Relaxed surfaces of ThZr3N (Pmn21)

Miller indices refer to the conventional cell with roughly a = 6.7 Å, b = 6.0 Å, c = 5.3 Å. A slab's termination, or an adsorbate's site, needn't be the most stable one. Unless it was free, the lattice is the bulk crystal's, which may come from another functional.

A (211) slab (10 N, 10 Th and 30 Zr atoms), relaxed in r2SCAN with the first 17 atoms held:
50
Lattice="8.1218 0 0 -1.2246 10.3892 0 0 0 27.4473" pbc="T T F"
Zr 2.712 1 11.481
N 4.979 0.769 11.671
Zr 2.595 5.866 11.751
Th 7.454 0.44 11.941
Zr 5.211 2.984 11.939
Zr 0.538 8.224 11.994
N 6.631 4.461 12.905
Zr 4.671 0.692 13.914
Th 2.388 3.2 13.941
Zr -0.002 5.841 13.859
Zr 6.161 8.287 14.029
N 0.306 8.056 14.219
Zr 7.268 2.764 14.299
Zr 5.211 5.121 14.542
Th 2.781 7.727 14.489
Zr 0.538 10.271 14.487
N 3.182 1.358 15.453
Th 1.347 9.289 8.854
N 7.036 0.234 9.006
Zr 0.285 1.72 9.007
N 0.289 3.925 9.004
Zr 3.572 6.806 9.004
Zr 6.263 4.057 9.054
Th 2.775 3.705 9.33
Zr 0.572 6.1 9.439
Zr 6.187 8.69 9.429
Zr 5.157 0.954 9.466
N 1.984 7.558 10.366
Zr 0.053 3.801 11.414
Th 5.802 6.231 11.411
Zr 3.48 8.912 11.356
Th 7.07 0.071 16.305
Zr 4.657 2.732 16.442
Zr 2.63 5.159 16.535
Zr -0.002 7.968 16.467
N 4.889 4.956 16.752
Zr 1.685 2.052 16.999
Zr 5.134 7.193 17.003
Zr 2.594 10.114 16.976
Th 7.413 4.674 17.064
N 6.577 8.675 17.94
Zr 7.292 2.021 18.939
Zr 4.601 4.883 18.902
Th 2.284 7.383 18.944
Zr -0.109 10.097 18.865
Zr 1.539 4.147 19.344
Zr 7.192 7.013 19.314
Zr 5.087 9.428 19.306
N 1.37 1.932 19.354
Th 3.714 1.696 19.646

A (010) slab (6 N, 6 Th and 18 Zr atoms), relaxed in r2SCAN:
30
Lattice="5.2923 0 0 0 6.5933 0 0 0 32.3473" pbc="T T F"
Th 2.686 3.297 7.887
Zr 2.554 0 8.234
Zr 5.28 1.642 9.238
Zr 5.28 4.951 9.238
N 3.929 3.297 9.949
N 1.313 0 10.022
Zr 2.623 1.685 10.818
Zr 2.623 4.908 10.818
Zr 5.174 3.297 11.884
Th 0.004 0 12.199
Th 2.632 3.297 13.982
Zr 2.532 0 14.309
Zr 5.247 1.611 15.384
Zr 5.247 4.982 15.384
N 3.924 3.297 16.128
N 1.278 0 16.219
Zr 2.601 1.685 16.963
Zr 2.601 4.908 16.963
Zr 5.178 3.297 18.039
Th 5.278 0 18.366
Th 2.65 3.297 20.148
Zr 2.528 0 20.463
Zr 5.269 1.611 21.53
Zr 5.269 4.982 21.53
N 3.959 3.297 22.325
N 1.282 0 22.398
Zr 2.634 1.655 23.11
Zr 2.634 4.939 23.11
Zr 5.201 3.297 24.113
Th 0.04 0 24.461

A (210) slab (8 N, 8 Th and 24 Zr atoms), relaxed in r2SCAN:
40
Lattice="5.2923 0 0 0 13.9747 0 0 0 27.2916" pbc="T T F"
Zr 0.02 11.302 9.02
Zr 0.003 4.547 9.2
Th 5.274 7.837 9.171
N 4.493 13.163 9.219
Zr 0.106 1.009 9.294
Th 2.695 2.727 9.555
Zr 2.669 6.049 9.916
Zr 2.62 9.772 9.892
Zr 2.556 12.986 9.872
N 1.24 11.384 10.788
N 3.895 4.44 10.873
Zr 5.1 2.847 11.913
Zr 5.24 9.825 11.87
Zr 5.129 5.993 11.951
Th 5.184 13.14 11.984
Th 2.578 7.909 12.423
Zr 2.443 4.294 12.548
Zr 2.428 1.153 12.556
Zr 2.576 11.221 12.635
N 1.239 2.724 13.623
N 3.885 9.695 13.669
Zr 5.222 1.198 14.657
Zr 5.089 8.126 14.744
Zr 5.074 11.267 14.735
Th 5.224 4.511 14.868
Zr 2.482 6.426 15.341
Th 2.538 13.254 15.308
Zr 2.594 2.594 15.421
Zr 2.454 9.573 15.378
N 1.249 7.979 16.419
N 3.886 1.035 16.504
Zr 5.266 2.647 17.4
Zr 0.023 6.37 17.375
Zr 5.202 13.408 17.419
Th 0.049 9.693 17.736
Zr 2.752 11.41 17.998
Th 2.628 4.582 18.121
Zr 2.649 7.873 18.092
N 1.846 13.231 18.073
Zr 2.666 1.118 18.272

A (111) slab (8 N, 8 Th and 24 Zr atoms), relaxed in r2SCAN with the first 16 atoms held:
40
Lattice="8.1218 0 0 3.4486 7.7193 0 0 0 28.5269" pbc="T T F"
N 4.979 0.518 11.717
N 6.631 4.41 11.664
Th 7.454 0.296 12.081
Zr 8.119 6.027 12.108
Zr 5.211 5.573 12.99
Th 2.388 3.561 13.057
Zr 7.268 3.268 13.539
Zr 4.671 1.185 13.859
Zr 1.763 0.609 14.668
Zr 10.834 6.305 14.89
N 3.182 2.322 15.092
N 4.979 6.149 15.145
Zr 4.671 3.94 15.537
Th 7.454 5.928 15.509
Zr 1.763 3.486 16.419
Th 7.061 1.473 16.486
Zr 8.832 4.74 7.971
Zr 6.318 2.699 8.186
N 8.402 2.46 8.276
N 10.072 6.36 8.456
Th 2.609 2.274 8.64
Zr 8.024 0.212 8.673
Th 5.949 5.624 9.576
Zr 8.688 7.69 9.564
Zr 2.652 5.239 10.235
Zr 8.136 3.242 10.511
Zr 5.166 2.723 11.204
Zr 2.705 0.654 11.433
Zr 3.826 1.229 17.059
Zr 4.63 6.79 17.325
Zr 9.734 6.246 18.012
Zr 7.249 4.084 18.174
N 7.759 0.222 18.486
N 9.565 4.049 18.519
Zr 1.2 1.819 18.934
Th 3.892 4.001 19.134
Zr 6.352 1.372 19.628
Th 6.884 6.946 19.763
Zr 3.536 6.859 20.32
Zr 9.048 4.598 20.461

A (212) slab (12 N, 12 Th and 36 Zr atoms), relaxed in r2SCAN with the first 20 atoms held:
60
Lattice="8.4546 0 0 -3.3128 12.9944 0 0 0 26.175" pbc="T T F"
Zr 2.635 1.781 11.724
Zr 3.901 4.644 11.938
Th 5.14 7.985 11.909
Zr -2.038 11.127 11.896
N 0.105 10.439 12.148
N 4.332 10.349 12.178
Zr -0.326 3.164 12.434
Zr 2.189 9.647 12.392
Th 0.912 6.321 12.466
Zr 3.55 12.473 12.495
Zr -0.677 8.934 13.68
Th 5.14 2.144 13.866
Zr 6.417 5.286 13.853
Zr 0.588 11.797 13.895
N 4.332 4.507 14.135
N 0.105 4.597 14.105
Zr 2.189 3.805 14.349
Th 0.912 0.48 14.423
Zr 4.816 10.317 14.391
Zr 3.55 6.631 14.451
Th -0.126 6.807 7.984
Zr 1.361 9.662 8.097
Zr 7.295 3.198 8.232
N -0.916 8.993 8.207
Zr 6.02 0.182 8.365
Zr 5.322 8.31 8.438
Th 4.354 4.891 8.545
N 3.31 8.982 8.459
Zr -1.607 10.973 8.638
Zr 3.113 1.768 8.669
Zr 2.563 7.467 9.86
Zr 3.927 10.492 9.945
Th 0.139 0.832 9.987
Zr 1.326 4.026 9.957
N 3.459 3.292 10.155
N -0.771 3.188 10.289
Zr 5.542 2.425 10.53
Zr 6.859 5.309 10.473
Zr -0.336 8.959 10.526
Th 0.819 12.131 10.464
Zr -0.646 3.169 15.722
Zr 3.076 12.509 15.75
Zr 0.614 6.013 15.788
Th 1.885 9.308 15.853
N 0.981 11.717 16.05
N 5.211 11.774 16.081
Zr 4.756 4.357 16.346
Th 6.01 7.649 16.272
Zr -1.141 10.948 16.327
Zr 3.473 0.862 16.414
Zr 4.363 10.325 17.553
Zr 0.49 0.141 17.672
Zr 3.206 6.562 17.699
N 5.281 5.896 17.791
Th 1.734 3.624 17.876
Th 6.062 1.781 18.142
N 1.087 5.898 18.103
Zr 1.386 11.661 18.099
Zr -1.203 5.288 18.157
Zr 0.338 7.905 18.177

A (021) slab (8 N, 8 Th and 24 Zr atoms), relaxed in r2SCAN with the first 18 atoms held:
40
Lattice="6.5933 0 0 0 12.247 0 0 0 25.3994" pbc="T T F"
Th 0 5.018 10.817
Zr 1.684 7.994 10.903
Zr 4.909 7.994 10.903
N 3.297 9.552 10.851
Zr 1.613 11.066 10.885
Zr 4.981 11.066 10.885
Th 3.297 1.848 11.002
Zr 0 1.587 11.24
N 0 11.791 12.265
Zr 3.297 9.67 13.135
N 3.297 1.879 13.514
Zr 1.613 3.393 13.547
Zr 4.981 3.393 13.547
Th 0 9.592 13.479
Zr 1.684 0.321 13.565
Zr 4.909 0.321 13.565
Th 3.297 6.422 13.664
Zr 0 6.161 13.902
Th 0 0.42 8.14
N 3.297 4.945 8.166
Zr 3.297 0.489 8.323
Zr 1.665 6.458 8.309
Zr 4.928 6.458 8.309
Th 3.297 9.524 8.363
Zr 1.743 3.378 8.478
Zr 4.851 3.378 8.478
Zr 0 9.24 8.671
N 0 7.208 9.572
Zr 3.297 5.088 10.557
N 0 4.127 14.931
Zr 3.297 1.998 15.767
Zr 1.709 8.054 16.027
Zr 4.884 8.054 16.027
Th 0 2.051 16.21
Zr 1.665 4.948 16.165
Zr 4.928 4.948 16.165
N 3.297 6.431 16.287
Zr 0 11.116 16.26
Th 3.297 11.133 16.317
N 0 9.114 16.511

A (121) slab (10 N, 10 Th and 30 Zr atoms), relaxed in r2SCAN with the first 17 atoms held:
50
Lattice="8.4546 0 0 1.8289 10.3 0 0 0 27.5709" pbc="T T F"
Zr 5.502 2.167 11.805
Zr 3.901 4.791 11.815
Th 8.453 0.527 12.355
Zr 3.55 7.856 12.747
Zr 6.417 6.409 13.022
Zr 8.129 3.857 13.066
Zr 2.635 2.315 13.27
N 8.56 5.987 13.622
N 4.332 5.93 13.698
Th 6.054 9.777 13.761
Zr 2.189 5.475 14.273
Zr 9.043 8.098 14.283
Th 5.14 3.834 14.824
Zr 6.863 0.863 15.216
Zr 4.816 7.164 15.534
Zr 3.104 9.716 15.491
Zr 7.777 5.623 15.739
Zr 1.663 1.28 8.04
Zr 6.321 10.087 8.254
Zr 7.909 7.464 8.514
Zr 1.306 4.98 8.593
N 8.384 9.618 8.724
N 4.151 9.666 8.716
Th 4.161 3.17 8.842
Zr 7.145 1.381 9.344
Zr 2.006 9.161 9.308
Th 4.851 7.486 9.623
Zr 6.969 4.55 10.241
Zr 1.291 3.033 10.602
Zr 2.964 0.522 10.674
Zr 7.606 9.235 10.927
N 3.45 2.662 11.142
N 7.625 2.619 11.196
Th 9.446 6.539 11.318
Th 0.814 2.679 15.998
N 5.245 9.301 16.038
N 9.446 9.216 16.202
Zr 3.901 1.103 16.598
Zr 7.301 8.718 16.738
Th 1.884 7.233 17.372
Zr 3.382 4.039 17.548
Zr 7.934 0.244 17.968
Zr 6.304 2.783 17.957
Zr 4.469 9.016 18.145
Th 5.843 6.086 18.441
N 8.488 2.314 18.497
N 4.264 2.213 18.61
Zr 8.902 4.334 18.732
Zr 2.124 1.752 18.959
Th 4.996 0.209 19.561

A (011) slab (6 N, 6 Th and 18 Zr atoms), relaxed in r2SCAN with the first 10 atoms held:
30
Lattice="6.5933 0 0 0 8.1218 0 0 0 26.5597" pbc="T T F"
Th 3.297 5.734 11.824
Zr 0 5.409 11.963
N 0 3.143 12.262
Zr 3.297 0.854 12.388
Th 0 0.668 12.688
Zr 1.684 3.451 13.745
Zr 4.909 3.451 13.745
N 3.297 4.94 14.207
Zr 1.613 6.359 14.735
Zr 4.981 6.359 14.735
Th 3.297 2.204 7.927
Zr 0 1.657 8.048
Th 0 5.434 8.364
N 0 7.722 8.443
Zr 3.297 5.116 8.889
Zr 1.729 8.011 9.766
Zr 4.865 8.011 9.766
N 3.297 1.441 10.225
Zr 1.622 2.887 10.676
Zr 4.971 2.887 10.676
Th 3.297 1.037 15.674
Zr 0 0.824 16.049
N 0 6.654 16.315
Zr 3.297 4.27 16.444
Th 0 4.159 16.693
Zr 1.66 6.973 17.721
Zr 4.934 6.973 17.721
N 3.297 0.249 18.246
Zr 1.769 1.816 18.401
Zr 4.824 1.816 18.401

A (031) slab (12 N, 12 Th and 36 Zr atoms), relaxed in r2SCAN with the first 22 atoms held:
60
Lattice="6.5933 0 0 0 17.0304 0 0 0 26.8" pbc="T T F"
N 0 2.302 11.332
Th 3.297 9.315 11.639
Zr 0 9.094 11.914
Zr 1.613 6.305 11.997
Zr 4.981 6.305 11.997
N 3.297 4.804 12.2
Zr 3.297 0.343 12.522
Zr 1.684 3.273 12.495
Zr 4.909 3.273 12.495
Th 0 0.32 12.875
N 0 7.236 13.246
Th 3.297 14.249 13.554
Zr 0 14.028 13.829
Zr 1.613 11.239 13.911
Zr 4.981 11.239 13.911
N 3.297 9.738 14.115
Zr 3.297 5.277 14.437
Zr 1.684 8.207 14.409
Zr 4.909 8.207 14.409
Th 0 5.254 14.789
N 0 12.17 15.161
Th 3.297 2.153 15.468
Th 3.297 16.445 7.93
Zr 0 16.21 8.222
N 3.297 11.947 8.349
Zr 1.673 13.476 8.263
Zr 4.921 13.476 8.263
Zr 1.749 10.439 8.891
Zr 4.844 10.439 8.891
Th 0 7.427 9.06
Zr 3.297 7.567 9.214
N 0 14.395 9.438
Th 3.297 4.432 9.732
Zr 1.631 1.356 10.113
Zr 4.963 1.356 10.113
Zr 0 4.159 10.092
N 3.297 16.879 10.287
Zr 1.689 15.357 10.644
Zr 4.905 15.357 10.644
Zr 3.297 12.434 10.694
Th 0 12.404 10.951
Zr 0 1.972 15.777
Zr 1.603 16.207 15.764
Zr 4.991 16.207 15.764
N 3.297 14.717 16.042
Zr 3.297 10.2 16.323
Zr 1.657 13.205 16.289
Zr 4.936 13.205 16.289
Th 0 10.314 16.729
N 0 0.092 17.055
Zr 0 7.174 17.322
Th 3.297 7.208 17.332
Zr 1.713 4.126 17.574
Zr 4.88 4.126 17.574
N 0 5.241 17.887
N 3.297 2.552 18.068
Zr 1.673 1.049 18.186
Zr 4.92 1.049 18.186
Zr 3.297 15.258 18.156
Th 0 15.209 18.523

A (221) slab (12 N, 12 Th and 36 Zr atoms), relaxed in r2SCAN with the first 23 atoms held:
60
Lattice="9.0237 0 0 4.2061 11.5021 0 0 0 28.0202" pbc="T T F"
Th 0.599 0.254 11.925
N 8.751 10.27 11.952
Th 6.016 3.068 12.07
Zr 3.377 8.625 12.254
Zr 3.814 5.518 12.992
Zr 9.364 8.388 13.006
Zr 10.481 11.25 13.036
Zr 2.801 2.617 13.05
N 11.094 6.927 13.052
Zr 7.444 10.874 13.729
N 4.544 3.638 14.024
Th 9.623 5.124 13.997
Th 6.016 7.938 14.141
Zr 8.195 1.993 14.326
N 6.888 0.295 15.123
Zr 5.157 1.756 15.077
Zr 6.275 4.618 15.108
Zr 2.801 7.488 15.122
Zr 3.814 10.388 15.063
Zr 3.238 4.242 15.8
N 4.544 8.509 16.095
Th 9.623 9.994 16.068
Th 1.81 1.306 16.212
Th 10.149 4.948 8.102
Zr 7.43 10.377 8.363
Zr 1.433 1.609 8.929
Zr 7.896 7.272 8.937
N 6.205 8.685 8.856
Zr 6.929 4.363 9.1
Zr 4.469 9.989 9.144
N 8.842 0.462 9.385
Zr 6.944 1.098 9.697
Th 4.8 6.816 9.717
N 8.732 5.426 9.891
Th 10.081 9.555 9.961
Zr 3.336 3.773 10.14
Zr 3.854 0.608 10.931
N 2.053 2.05 10.912
Zr 9.315 3.568 10.99
Zr 10.485 6.4 10.976
Zr 6.945 9.206 11.09
Zr 7.396 6.001 11.678
Zr 8.26 6.889 16.356
Zr 8.664 3.753 17.077
Zr 5.185 6.648 17.148
Zr 6.334 9.518 17.06
Zr 7.556 0.845 17.186
N 6.937 5.2 17.183
Zr 12.336 9.12 17.917
N 9.331 1.815 18.129
Th 5.488 3.48 18.221
Th 10.951 6.158 18.276
Zr 3.967 0.225 18.492
Zr 8.743 8.655 18.938
Zr 1.984 2.837 19.143
Zr 7.76 5.757 19.142
Zr 5.275 11.47 19.139
N 7.011 10.003 19.296
Zr 8.115 2.451 19.779
Th 5.641 8.271 20.037

A (321) slab (14 N, 14 Th and 42 Zr atoms), relaxed in r2SCAN with the first 26 atoms held:
70
Lattice="10.4611 0 0 -1.7267 12.1247 0 0 0 27.2148" pbc="T T F"
Zr 3.796 8.818 11.559
N 4.605 1.064 11.8
Th 3.849 5.545 11.896
N 8.916 7.07 11.852
Zr 0.627 6.647 12.218
Zr 1.091 3.61 12.284
Th 8.299 4.761 12.625
Zr 8.46 1.318 12.895
Zr 5.427 2.711 13.12
Zr 4.075 11.785 13.077
Zr 2.845 0.932 13.253
N 1.927 5.303 13.495
N 6.238 11.309 13.547
Th 1.171 9.784 13.591
Zr 8.41 10.886 13.913
Zr 8.875 7.849 13.979
Th 5.621 9 14.32
Zr 5.782 5.557 14.589
Zr 3.124 3.899 14.771
Zr 2.749 6.949 14.815
Zr 0.167 5.171 14.948
N 5.287 3.423 15.242
N -0.75 9.541 15.19
Th 0.221 1.898 15.286
Zr 7.46 3 15.607
Zr 6.197 12.088 15.674
Zr 4.078 0.651 7.98
Zr 1.176 1.769 8.195
N 2.026 10.73 8.401
Zr -0.189 10.983 8.371
Th 7.265 9.042 8.466
Zr 9.114 0.063 8.645
Zr 4.206 10.307 8.901
Zr 4.557 7.212 9.084
Th 1.58 8.414 9.136
Zr 1.661 4.903 9.56
Zr 9.088 6.453 9.742
N 8.123 4.637 9.837
Zr 9.498 3.114 9.854
Zr 6.122 4.57 9.944
N 1.231 2.759 10.132
N 5.516 8.94 10.103
Th 6.483 1.242 10.182
Zr 3.385 2.412 10.531
Zr 2.037 11.451 10.675
Zr -1.081 9.224 11.094
Th 0.66 0.49 11.213
Zr 6.701 7.538 11.412
Zr 6.381 10.597 11.39
Th 4.663 1.037 16.006
Zr 3.127 9.84 16.175
Zr 0.109 11.23 16.42
Zr 0.462 8.181 16.456
Zr 7.99 9.449 16.692
N 8.75 1.638 16.883
N 6.147 5.693 16.893
N 2.587 7.718 16.94
Th 8.268 6.192 17.228
Zr 4.758 7.284 17.17
Zr 5.106 3.966 17.324
Th 1.895 5.423 17.705
Zr 2.062 1.853 17.961
Zr 9.988 0.216 18.091
Zr 9.608 3.161 18.136
Zr 6.979 1.417 18.268
Th 5.364 10.347 18.529
Zr 2.189 11.525 18.745
N -0.013 11.892 18.694
Zr 2.629 8.619 18.914
Th -0.553 9.713 19.295
